Relaxed structures: amorphous SiO2/HfO2 with an oxide layer of 75% Tb and 25% Th

Each slab has the added oxide between SiO2 below and HfO2 above. Learned potentials melted, quenched and relaxed it. DFT then relaxed only its middle, for up to 12 steps.

A slab (Hf24O109Si24Tb6Th2), relaxed in r2SCAN:
165
Lattice="10.5 0 0 0 10.5 0 0 0 30" pbc="T T F"
O 3.967 4.629 5.494
O 3.258 1.998 5.73
O 1.226 3.705 5.786
O 4.621 7.228 5.827
Si 2.859 3.557 6.089
O 6.643 5.344 6.157
Si 5.016 5.669 6.241
O 9.304 4.615 6.537
O 6.356 9.007 6.492
O 3.869 9.921 6.546
O 9.648 1.973 6.558
O 8.404 7.239 6.595
O 8.76 9.915 6.719
Si 10.417 3.417 6.768
Si 4.815 8.59 6.761
Si 8.084 5.656 6.922
Si 3.644 0.997 6.976
Si 7.81 8.662 7.124
Si 8.967 0.831 7.506
O 5.014 1.647 7.565
O 2.965 3.715 7.701
O 4.716 5.544 7.819
O 2.458 1.23 8.118
O 7.546 1.38 8.065
O 0.539 3.223 8.287
O 4.599 8.04 8.291
O 2.336 6.853 8.475
O 8.011 5.58 8.551
Si 6.07 1.26 8.712
Si 2.073 2.758 8.653
Si 3.93 6.607 8.717
O 9.85 0.458 8.801
O 7.625 8.585 8.757
O 5.637 10.237 9.08
O 10.43 6.488 9.275
O 0.984 8.976 9.366
Si 1.212 7.369 9.579
Si 8.979 5.888 9.819
O 5.881 2.357 9.859
Si 6.676 9.271 9.894
Si 0.238 10.252 9.94
O 2.571 3.111 10.106
O 4.203 6.407 10.337
O 1.355 0.781 10.538
O 9.049 4.409 10.49
O 5.898 8.281 10.871
O 7.481 10.276 10.906
O 8.456 6.892 10.958
O 4.038 1.072 11.213
O 1.539 7.048 11.181
O 9.937 9.734 11.229
Si 5.154 2.278 11.282
O 0.985 4.429 11.358
Si 2.558 3.773 11.614
Si 4.952 7.196 11.578
Si 2.495 0.93 11.661
O 4.256 3.642 11.69
Si 8.62 10.16 12.065
Si 1.208 5.832 12.218
Th 9.364 3.437 12.341
O 2.08 2.35 12.446
O 6.301 2.327 12.381
O 3.876 8.011 12.546
O 5.846 6.301 12.58
O 2.409 10.232 12.749
O 9.007 1.101 12.79
O 2.602 5.08 12.844
Tb 8.209 6.879 13.037
O 10.413 5.993 13.172
O 7.853 4.599 13.321
O 8.33 9.153 13.279
Tb 5.691 4.186 13.433
Si 3.607 9.326 13.428
O 4.923 10.268 13.547
O 4.332 2.333 14.307
O 0.041 3.447 14.369
Si 5.206 0.996 14.598
Tb 2.132 2.573 14.717
O 6.763 1.189 14.86
O 3.102 9.021 14.977
Th 8.82 0.734 15.164
O 5.264 4.79 15.526
O 8.521 6.071 15.545
Hf 10.421 5.127 15.671
O 1.255 6.481 15.706
O 1.847 0.72 15.753
O 4.588 0.422 16.021
Si 3.103 10.262 16.1
Tb 3.352 6.037 16.188
O 8.715 9.347 16.237
O 1.84 4.004 16.299
O 5.286 7.313 16.252
O 8.653 2.577 16.359
Hf 6.695 5.906 16.358
O 3.112 9.778 17.645
O 10.16 4.589 17.731
O 6.783 4.579 17.938
Hf 8.646 8.495 17.983
O 3.597 4.7 18.059
O 7.072 7.093 18.07
O 3.247 7.203 18.134
O 10.209 7.172 18.118
O 0.031 2.112 18.235
O 3.365 2.175 18.185
Hf 8.628 3.116 18.229
Hf 1.65 3.414 18.233
Tb 5.163 8.526 18.172
O 6.716 2.075 18.27
Tb 1.434 8.524 18.474
Hf 5.1 3.37 18.56
O 7.169 9.679 18.676
O 9.986 9.783 18.73
O 1.547 4.819 19.634
Hf 6.669 0.737 19.744
Hf 3.305 0.775 19.684
Hf 10.246 5.896 19.651
Hf 3.383 5.971 19.718
O 4.918 10.138 19.726
Hf 0.044 0.837 19.786
O 8.595 4.647 19.8
Hf 6.932 5.909 19.759
O 1.712 10.123 19.946
O 8.609 1.751 20.046
O 5.186 4.738 20.013
O 5.141 7.263 20.089
O 5.041 2.11 20.209
O 1.667 2.161 20.191
O 1.583 7.232 20.219
O 8.583 7.25 20.203
O 3.358 0.89 21.844
O 6.854 0.892 21.842
O 10.353 0.889 21.839
O 3.357 6.14 21.843
O 6.851 6.14 21.844
O 10.355 6.139 21.84
O 3.358 3.417 22.035
O 6.852 3.418 22.037
O 10.357 3.415 22.035
O 3.358 8.666 22.036
O 6.853 8.668 22.034
O 10.355 8.667 22.035
Hf 1.607 2.301 22.323
Hf 5.105 2.3 22.327
Hf 8.604 2.301 22.324
Hf 5.106 7.55 22.325
Hf 1.606 7.552 22.321
Hf 8.604 7.552 22.324
Hf 3.357 4.886 23.426
Hf 6.854 4.886 23.428
Hf 10.357 4.887 23.423
Hf 3.358 10.136 23.427
Hf 6.856 10.137 23.426
Hf 10.356 10.139 23.424
O 1.602 0.932 23.797
O 5.109 0.93 23.802
O 8.608 0.931 23.799
O 1.609 3.739 23.85
O 1.603 6.181 23.793
O 5.105 6.179 23.8
O 8.607 6.178 23.794
O 1.608 8.991 23.848
O 8.605 8.989 23.85
O 5.104 3.736 23.858
O 8.605 3.737 23.85
O 5.106 8.988 23.853

A slab (Hf24O109Si24Tb6Th2), relaxed in r2SCAN:
165
Lattice="10.5 0 0 0 10.5 0 0 0 30" pbc="T T F"
O 2.502 4.258 5.355
O 5.231 5.897 5.577
O 10.445 3.09 5.773
Si 3.899 4.96 6.004
O 7.493 2.953 6.199
O 7.966 6.501 6.234
O 4.702 3.563 6.332
Si 1.437 3.488 6.368
Si 9.06 3.06 6.714
Si 6.396 6.218 6.721
O 0.376 6.528 6.747
O 2.119 2.193 7.032
O 3.147 6.063 6.977
Si 6.14 3.351 7.081
Si 9.309 6.097 7.117
O 9.16 4.525 7.358
O 5.918 7.503 7.577
O 9.197 1.808 7.747
O 1.319 4.409 7.728
O 6.425 4.864 7.658
Si 1.668 5.991 7.667
O 5.834 2.175 8.151
O 5.696 10.062 8.315
O 3.481 0.656 8.397
Si 2.323 1.757 8.585
O 9.209 6.753 8.565
Si 6.169 8.598 8.736
Si 5.029 0.92 8.815
O 7.749 8.847 8.928
O 0.892 1.212 9.106
O 1.892 6.64 9.147
Si 9.854 1.72 9.23
Si 8.854 7.862 9.642
O 2.891 2.783 9.724
O 9.591 3.212 9.868
O 5.594 8.127 10.176
O 10.364 8.245 10.165
O 5.229 0.999 10.424
O 8.89 1.058 10.388
Si 0.991 7.068 10.462
O 8.043 7.249 10.911
O 7.184 3.584 11.002
O 0.182 5.752 11.005
Si 8.57 2.606 11.119
Si 3.09 3.032 11.311
O 5.833 5.842 11.328
Si 6.471 7.297 11.26
O 4.569 3.651 11.562
O 2.078 7.556 11.563
O 1.846 3.916 11.82
Si 6.017 4.337 11.823
Si 0.349 4.528 12.036
O 9.61 3.434 12.236
O 3.196 1.712 12.285
O 7.733 1.675 12.534
Th 5.633 0.788 12.554
O 6.331 8.072 12.659
O 2.692 9.84 12.796
Si 2.075 8.32 13.008
O 0.735 1.31 13.057
Si 2.209 0.828 13.31
O 6.21 4.45 13.454
O 0.323 5.161 13.532
O 0.574 8.448 13.533
Tb 9.401 1.909 13.955
O 3.058 7.661 14.132
O 5.342 2.153 14.248
Si 6.413 8.379 14.245
O 5.563 9.773 14.291
Si 6.117 3.446 14.785
O 2.72 0.911 14.86
O 7.912 8.396 14.876
O 2.334 4.257 14.981
Si 0.783 4.779 15.033
Tb 3.989 5.896 15.136
O 9.795 0.176 15.231
O 7.633 3.042 15.266
O 5.673 7.335 15.255
Tb 10.207 8.245 15.388
O 10.362 3.48 15.575
O 0.608 6.173 15.842
Tb 3.558 9.482 15.86
O 5.311 4.231 15.965
Si 9.787 0.359 16.815
Th 2.407 2.608 16.78
O 1.62 8.427 16.775
Hf 8.687 3.578 16.927
O 8.475 5.492 16.948
Tb 7.086 8.054 17.004
O 5.409 9.471 17.069
O 0.816 0.723 17.268
O 3.678 6.311 17.256
O 8.968 9.495 17.314
O 8.838 1.483 17.528
O 3.399 0.59 17.559
O 1.658 4.502 17.561
Hf 1.629 6.507 17.71
O 3.807 3.266 18.517
Tb 5.162 5.022 18.485
O 7.188 3.826 18.614
O 9.874 3.877 18.643
O 10.154 6.928 18.587
O 6.928 6.549 18.714
O 3.423 8.923 18.881
Hf 5.039 10.259 18.901
O 6.93 9.104 19.008
Hf 1.907 10.413 18.97
Hf 8.709 5.57 19.067
O 10.459 9.759 19.295
Hf 8.452 10.485 19.272
O 6.555 1.095 19.426
O 1.431 1.823 19.58
O 1.796 6.842 19.809
O 3.664 0.812 20.08
Hf 10.456 2.982 20.341
O 4.98 6.566 20.29
Hf 10.434 8.043 20.348
O 8.901 1.63 20.373
Hf 3.296 2.723 20.363
Hf 7.082 2.79 20.359
Hf 6.763 7.719 20.47
Hf 3.41 7.8 20.503
O 5.215 3.678 20.743
O 8.663 6.842 20.655
O 1.687 3.954 20.933
O 8.652 4.158 20.869
O 1.74 9.212 20.91
O 5.185 9.151 20.86
O 8.613 9.302 20.917
O 3.424 2.804 22.538
O 6.926 2.807 22.537
O 10.427 2.804 22.537
O 3.425 8.055 22.541
O 6.929 8.056 22.54
O 10.428 8.055 22.539
O 3.43 0.08 22.734
O 6.93 0.081 22.731
O 10.43 0.08 22.733
O 3.431 5.331 22.734
O 6.931 5.333 22.731
O 10.432 5.332 22.734
Hf 1.68 4.216 23.023
Hf 5.181 4.217 23.021
Hf 8.681 4.218 23.021
Hf 1.679 9.467 23.025
Hf 5.18 9.468 23.023
Hf 8.68 9.468 23.024
Hf 3.431 1.553 24.122
Hf 6.931 1.554 24.12
Hf 10.431 1.553 24.122
Hf 3.432 6.801 24.124
Hf 6.932 6.802 24.123
Hf 10.432 6.803 24.124
O 1.681 0.405 24.548
O 5.182 0.406 24.547
O 8.68 0.406 24.547
O 1.677 2.846 24.497
O 5.178 2.847 24.493
O 8.678 2.847 24.493
O 1.683 5.654 24.549
O 5.183 5.656 24.547
O 8.682 5.656 24.547
O 1.677 8.096 24.499
O 5.178 8.097 24.495
O 8.68 8.097 24.497

A slab (Hf24O109Si24Tb6Th2), relaxed in r2SCAN:
165
Lattice="10.5 0 0 0 10.5 0 0 0 29" pbc="T T F"
O 4.016 4.548 5.138
O 9.2 5.596 5.21
O 5.059 8.904 5.219
O 6.581 5.103 5.344
O 1.372 5.433 5.257
O 3.246 7.139 5.317
O 7.426 7.683 5.383
O 5.934 2.507 5.502
O 7.062 10.428 5.456
O 8.515 2.015 5.605
O 2.529 9.743 5.596
Si 2.9 5.617 5.725
O 0.161 3.307 5.778
Si 5.436 4.038 5.809
Si 7.759 6.128 5.792
O 0.315 0.647 5.908
Si 0.003 4.905 5.931
Si 3.629 8.592 5.889
Si 6.535 8.962 5.885
Si 7.073 1.446 6.035
Si 9.963 1.967 6.308
Si 1.467 10.311 6.681
O 5.168 4.098 7.425
O 2.956 5.472 7.351
O 7.894 6.068 7.403
O 0.84 8.974 7.399
O 10.377 5.223 7.53
O 3.792 8.636 7.525
O 6.391 8.9 7.524
O 7.075 1.338 7.654
O 2.117 0.875 7.755
O 9.82 1.981 7.928
O 5.305 6.587 7.884
Si 4.356 5.309 8.149
O 4.625 1.343 8.233
Si 5.158 8.145 8.267
Si 9.157 5.873 8.383
O 9.642 7.354 8.826
Si 0.073 8.677 8.818
Si 6.08 1.637 8.9
O 9.707 10.039 8.917
Si 3.14 1.381 8.955
Si 9.908 1.111 9.258
O 3.018 2.962 9.289
O 6.469 3.084 9.544
O 8.68 4.821 9.549
O 3.942 5.313 9.712
O 5.265 8.423 9.837
O 5.981 0.565 10.131
O 0.623 1.69 10.114
O 0.946 8.601 10.183
O 8.64 1.263 10.271
Si 2.897 4.194 10.305
Si 7.317 4.254 10.328
O 3.119 0.634 10.424
O 1.371 4.602 10.456
O 6.452 5.468 10.83
Si 6.011 9.596 10.763
O 7.602 9.274 10.886
Si 8.472 0.06 11.377
O 8.004 3.468 11.605
Th 0.193 3.211 11.72
O 3.488 3.973 11.848
Tb 5.1 6.846 11.806
Si 0.62 8.926 11.764
O 9.913 10.06 11.864
Si 2.693 0.618 12.041
O 5.299 9.151 12.117
O 1.956 9.684 12.327
O 7.589 0.865 12.477
O 1.746 1.861 12.532
O 3.059 6.547 12.506
O 0.203 7.667 12.639
Si 7.64 2.453 12.862
Si 2.872 5.044 13
O 3.947 0.708 13.081
O 1.305 4.684 13.279
O 9.141 2.603 13.534
O 6.375 2.843 13.71
O 5.581 7.12 13.891
Tb 4.31 2.57 14.241
O 3.802 4.733 14.293
Tb 0.523 6.55 14.422
Th 5.059 9.239 14.479
O 7.088 9.834 14.956
O 9.784 5.034 15.275
O 10.067 0.556 15.451
O 9.495 7.766 15.545
Hf 9.348 2.512 15.568
Tb 5.227 5.958 15.78
Hf 8.759 9.616 15.929
O 3.741 10.328 16.027
O 7.049 4.744 16.095
O 3.884 7.755 16.08
O 3.447 2.657 16.239
Tb 1.879 1.029 16.464
O 7.873 1.847 16.542
Hf 8.514 6.002 16.488
O 0.467 2.755 16.61
O 6.853 7.417 16.59
Hf 3.731 8.968 17.668
O 5.039 4.783 17.832
Tb 6.817 3.168 17.94
O 8.417 9.65 17.905
O 1.845 9.791 17.897
O 8.949 4.343 17.968
O 1.813 4.609 18.044
O 5.54 9.802 18.017
Hf 3.453 3.505 18.189
O 8.812 6.944 18.303
Hf 0.339 3.439 18.532
Hf 6.908 8.194 18.478
O 2.09 1.971 18.625
O 4.897 2.093 18.664
O 4.756 7.444 18.721
O 10.272 1.529 19.269
O 7.277 1.548 19.472
Hf 8.777 0.25 19.643
Hf 1.572 0.265 19.673
Hf 5.477 0.521 19.665
Hf 8.612 5.54 19.71
Hf 5.204 5.713 19.703
O 6.943 6.844 19.947
O 3.531 10.03 19.947
O 6.922 4.376 19.969
O 3.734 4.364 20.103
O 10.293 4.448 20.182
O 7.024 9.568 20.162
O 10.486 9.623 20.179
O 1.741 0.364 21.801
O 5.244 0.363 21.799
O 8.74 0.364 21.804
O 1.742 5.612 21.79
O 5.244 5.613 21.789
O 8.742 5.612 21.788
O 1.742 3.083 21.988
O 5.239 3.084 21.989
O 8.74 3.085 21.99
O 1.742 8.338 21.994
O 5.24 8.337 21.993
O 8.742 8.337 21.994
Hf 3.491 4.197 22.273
Hf 6.99 4.199 22.271
Hf 10.492 4.198 22.271
Hf 3.492 9.45 22.284
Hf 6.991 9.451 22.285
Hf 10.492 9.452 22.286
Hf 1.741 1.615 23.384
Hf 5.241 1.613 23.383
Hf 8.74 1.617 23.385
Hf 1.741 6.86 23.376
Hf 5.24 6.86 23.376
Hf 8.74 6.859 23.376
O 3.492 5.564 23.746
O 6.994 5.565 23.746
O 10.491 5.564 23.746
O 3.495 0.316 23.758
O 6.989 0.318 23.76
O 10.492 0.318 23.761
O 3.489 2.758 23.804
O 6.989 2.76 23.802
O 10.491 2.76 23.8
O 3.49 8.004 23.806
O 6.989 8.005 23.804
O 10.491 8.004 23.805

A slab (Hf24O109Si24Tb6Th2), relaxed in r2SCAN:
165
Lattice="10.5 0 0 0 10.5 0 0 0 30" pbc="T T F"
O 6.726 3.791 5.415
O 4.233 2.712 5.485
O 1.91 1.123 5.874
O 9.252 4.657 5.911
Si 5.255 3.833 6.1
O 4.84 5.424 6.078
O 0.233 6.815 6.228
O 0.331 9.541 6.25
Si 3.357 1.663 6.401
Si 7.985 3.82 6.443
O 4.16 0.255 6.629
O 8.543 8.26 6.703
O 8.288 2.269 6.761
Si 10.364 5.351 6.866
Si 10.164 8.204 6.863
Si 1.011 0.326 6.976
O 1.026 4.237 7.009
O 6.202 9.382 7.102
O 4.175 7.852 7.235
Si 4.406 6.244 7.444
Si 4.647 9.438 7.482
O 10.489 1.35 7.681
O 2.946 2.609 7.682
O 5.408 3.419 7.696
O 7.623 4.59 7.833
O 3.037 5.492 7.835
Si 7.622 9.087 7.756
Si 8.918 1.454 7.999
Si 2.288 4.052 8.01
O 8.337 10.475 8.093
O 1.908 10.267 8.2
O 9.9 5.67 8.398
O 10.433 8.205 8.477
Si 6.268 4.406 8.686
O 5.475 5.844 8.653
O 4.267 9.809 9.023
O 7.386 8.302 9.141
O 8.599 2.178 9.397
Si 10.288 6.881 9.404
Si 2.797 10.306 9.531
O 1.834 4.012 9.559
O 1.208 6.563 10.08
O 6.667 3.832 10.205
O 2.805 1.22 10.33
Si 1.955 5.239 10.64
O 9.2 7.159 10.57
O 2.159 9.243 10.566
Si 7.927 2.765 10.721
Si 7.783 7.985 10.679
O 3.462 5.538 10.989
O 6.694 7.106 11.429
O 7.978 9.454 11.362
O 9.108 3.579 11.466
O 7.377 1.559 11.65
Si 2.451 1.687 11.861
O 1.01 4.77 11.901
Tb 5.356 5.561 11.923
O 0.859 2.116 11.985
Si 2.002 9.313 12.154
Si 0.045 3.525 12.271
Si 7.488 0.088 12.405
O 3.418 2.797 12.447
O 0.476 9.357 12.613
O 2.707 0.226 12.708
O 2.87 8.106 12.769
O 6.164 10.212 13.204
O 8.799 0.151 13.461
O 5.995 4.158 13.499
O 10.18 3.725 13.822
O 4.036 5.969 13.811
Si 9.858 9.402 13.805
O 9.306 7.939 13.996
Si 3.04 7.181 14.116
Tb 4.456 10.282 14.463
Th 3.804 3.579 14.555
Tb 9.87 5.98 14.709
O 1.609 6.711 14.729
Si 6.928 4.059 14.831
O 4.978 1.776 14.888
O 2.02 2.094 14.949
O 7.656 2.576 14.895
Tb 9.71 1.881 15.043
O 7.925 5.263 15.041
O 3.516 8.304 15.223
O 0.063 10.024 15.171
O 5.885 3.827 16.095
Th 1.41 8.486 16.411
Hf 6.405 1.771 16.474
O 0.08 3.057 16.64
O 5.279 0.055 16.707
O 10.106 7.027 16.691
O 2.446 0.02 16.818
O 3.217 3.553 16.85
Hf 1.857 2.084 16.883
O 8.3 1.225 17.119
Hf 3.94 10.244 18.224
O 2.925 8.351 18.264
O 5.769 2.249 18.361
O 0.389 8.78 18.504
O 0.53 1.611 18.632
O 3.22 1.709 18.602
O 0.427 5.313 18.633
Tb 9.648 3.561 18.665
Hf 4.121 3.676 18.696
O 5.5 5.294 18.717
O 3.038 5.452 18.672
Hf 9.672 6.967 18.657
Tb 9.41 10.468 18.684
O 5.345 8.74 18.758
O 8.31 5.565 18.983
O 8.281 8.415 19.098
Hf 4.272 6.977 19.158
O 7.903 3.27 20.046
O 7.845 0.266 20.077
O 2.793 10.319 20.082
Hf 1.748 1.639 20.212
Hf 6.562 1.798 20.194
O 2.764 3.496 20.229
Hf 6.82 5.047 20.172
Hf 1.639 5.239 20.195
Hf 1.589 8.737 20.203
Hf 6.708 8.993 20.183
O 5.405 0.096 20.637
O 0.289 3.519 20.631
O 0.201 7.046 20.573
O 5.797 7.013 20.64
O 2.869 7.093 20.59
O 5.391 3.525 20.656
O 0.287 10.457 20.666
O 1.409 1.781 22.303
O 6.659 1.783 22.302
O 1.407 5.271 22.304
O 6.658 5.274 22.304
O 1.405 8.772 22.3
O 6.655 8.777 22.299
O 4.132 1.774 22.503
O 9.38 1.775 22.497
O 4.129 5.271 22.503
O 9.38 5.274 22.5
O 4.127 8.77 22.497
O 9.378 8.775 22.491
Hf 5.241 0.021 22.784
Hf 10.493 0.025 22.782
Hf 5.246 3.523 22.79
Hf 10.496 3.524 22.787
Hf 5.241 7.021 22.786
Hf 10.492 7.024 22.783
Hf 2.657 1.771 23.89
Hf 7.907 1.773 23.886
Hf 2.656 5.269 23.892
Hf 7.907 5.274 23.889
Hf 2.655 8.768 23.887
Hf 7.906 8.774 23.882
O 1.359 0.025 24.256
O 3.799 0.016 24.309
O 6.61 0.027 24.256
O 9.052 0.021 24.307
O 1.362 3.524 24.265
O 3.805 3.519 24.316
O 6.613 3.527 24.266
O 9.055 3.522 24.31
O 1.359 7.021 24.259
O 3.8 7.021 24.314
O 6.611 7.028 24.257
O 9.052 7.027 24.308

A slab (Hf24O109Si24Tb6Th2), relaxed in r2SCAN:
165
Lattice="10.5 0 0 0 10.5 0 0 0 30" pbc="T T F"
O 2.177 1.953 5.262
O 4.917 3.121 5.524
O 10.025 1.533 5.68
O 7.594 2.522 5.776
O 1.139 9.95 5.782
O 7.888 10.375 5.909
Si 1.027 1.058 6.04
Si 3.613 2.255 6.035
O 4.228 0.771 6.209
Si 8.544 1.323 6.324
O 7.317 7.693 6.306
Si 6.32 3.353 6.361
O 6.665 4.953 6.368
O 0.892 7.412 6.52
O 9.104 5.886 6.641
O 3.289 8.769 6.66
Si 1.653 8.799 6.829
O 0.946 4.78 6.863
Si 7.544 6.204 6.948
Si 7.343 9.203 6.909
Si 0.102 6.146 7.17
Si 4.272 9.977 7.178
O 3.107 3.1 7.335
O 5.803 9.532 7.301
O 1.308 1.248 7.645
O 6.145 2.661 7.839
Si 2.081 4.221 7.87
O 8.712 1.345 7.969
O 3.034 5.487 8.226
O 8.376 9.32 8.189
O 1.35 9.315 8.37
O 7.179 6.339 8.527
O 3.615 0.023 8.563
O 10.498 6.438 8.75
Si 2.012 0.276 8.757
Si 8.544 0.18 9.093
O 1.296 3.549 9.135
Si 6.818 2.539 9.334
O 5.282 4.836 9.265
O 7.709 3.967 9.379
O 7.178 0.942 9.643
Si 6.763 5.304 9.671
Si 3.863 5.47 9.665
O 1.679 0.77 10.214
Si 0.15 6.622 10.356
O 9.449 10.367 10.362
O 3.862 6.788 10.532
Si 1.663 3.905 10.656
O 3.228 4.29 10.677
O 6.265 2.796 10.897
O 0.875 5.257 11.019
O 1.009 7.755 11.026
O 6.583 6.019 11.141
O 9.187 6.448 11.073
Si 1.573 1.139 11.759
O 1.253 2.776 11.755
Si 9.271 0.253 11.935
Si 7.419 2.863 12.044
O 8.482 4.082 12.04
O 8.388 1.581 12.069
Tb 2.527 6.71 12.266
Si 8.97 5.575 12.419
O 0.257 0.519 12.484
O 2.832 0.792 12.618
Si 6.357 6.644 12.633
O 6.26 8.294 12.828
O 8.576 9.608 12.826
O 7.818 6.302 13.342
O 6.607 2.939 13.427
O 10.171 5.501 13.489
O 2.414 4.787 13.587
O 5.213 6.014 13.566
Si 7.239 9.311 13.697
O 6.382 0.216 13.922
O 2.82 8.107 13.859
Si 6.12 1.766 14.443
O 4.534 1.955 14.532
Th 0.647 3.532 14.473
Th 3.51 10.224 14.491
Tb 4.12 4.245 14.646
O 7.597 8.645 15.106
O 10.015 1.609 15.37
Tb 9.349 6.306 15.493
O 1.787 9.974 15.715
O 6.74 2.203 15.836
O 2.379 2.976 15.781
Tb 5.804 7.341 15.848
O 0.044 8.011 15.829
O 9.495 4.043 15.897
Tb 2.22 7.638 15.965
O 4.317 8.846 16.06
O 1.037 5.612 16.21
O 4.111 5.862 16.221
Tb 10.132 10.019 16.243
O 7.397 5.908 16.371
Hf 9.436 2.426 17.164
O 7.97 0.891 17.619
O 0.668 0.965 17.669
O 4.258 1.425 17.707
Hf 2.306 2.302 17.697
Hf 6.237 2.262 17.771
O 0.439 3.389 18.101
O 5.626 4.176 18.087
O 7.973 3.436 18.169
Hf 0.891 5.304 18.157
Hf 7.484 5.342 18.232
Hf 4.164 5.537 18.242
O 9.467 6.267 18.23
O 2.443 6.859 18.266
O 5.88 6.878 18.259
O 2.739 4.172 18.388
O 9.598 9.38 18.677
O 2.506 9.583 18.986
O 6.013 9.611 19.006
Hf 4.251 0.105 19.444
Hf 7.89 0.017 19.462
Hf 0.717 0.059 19.529
O 2.436 1.565 19.648
O 9.521 1.378 19.74
O 6.113 1.562 19.652
Hf 9.54 7.512 19.97
Hf 2.489 7.751 20.123
Hf 5.999 7.772 20.109
O 0.754 6.032 20.186
O 7.675 6.035 20.19
O 4.22 6.108 20.225
O 7.867 8.606 20.393
O 0.68 8.634 20.485
O 4.246 8.705 20.517
O 0.748 3.372 21.186
O 4.268 3.377 21.164
O 7.766 3.368 21.185
O 0.802 0.823 21.434
O 4.263 0.826 21.365
O 7.725 0.786 21.412
Hf 2.499 2.404 21.599
Hf 6.021 2.392 21.611
Hf 9.506 2.359 21.588
O 2.488 6.818 22
O 5.99 6.817 21.994
O 9.502 6.814 21.999
Hf 0.76 5.28 22.198
Hf 4.26 5.284 22.197
Hf 7.765 5.281 22.196
O 2.509 4.295 22.695
O 6.01 4.297 22.694
O 9.509 4.291 22.704
O 2.493 9.388 22.676
O 5.999 9.39 22.665
O 9.493 9.384 22.679
Hf 0.739 10.487 23.224
Hf 4.24 10.489 23.213
Hf 7.741 10.489 23.225
O 2.499 1.325 23.379
O 5.997 1.325 23.381
O 9.5 1.321 23.397
Hf 2.496 7.72 23.805
Hf 5.997 7.725 23.8
Hf 9.499 7.717 23.807
O 0.75 6.466 23.943
O 4.249 6.47 23.937
O 7.75 6.472 23.934
O 0.745 8.907 24.525
O 4.252 8.911 24.517
O 7.739 8.91 24.525
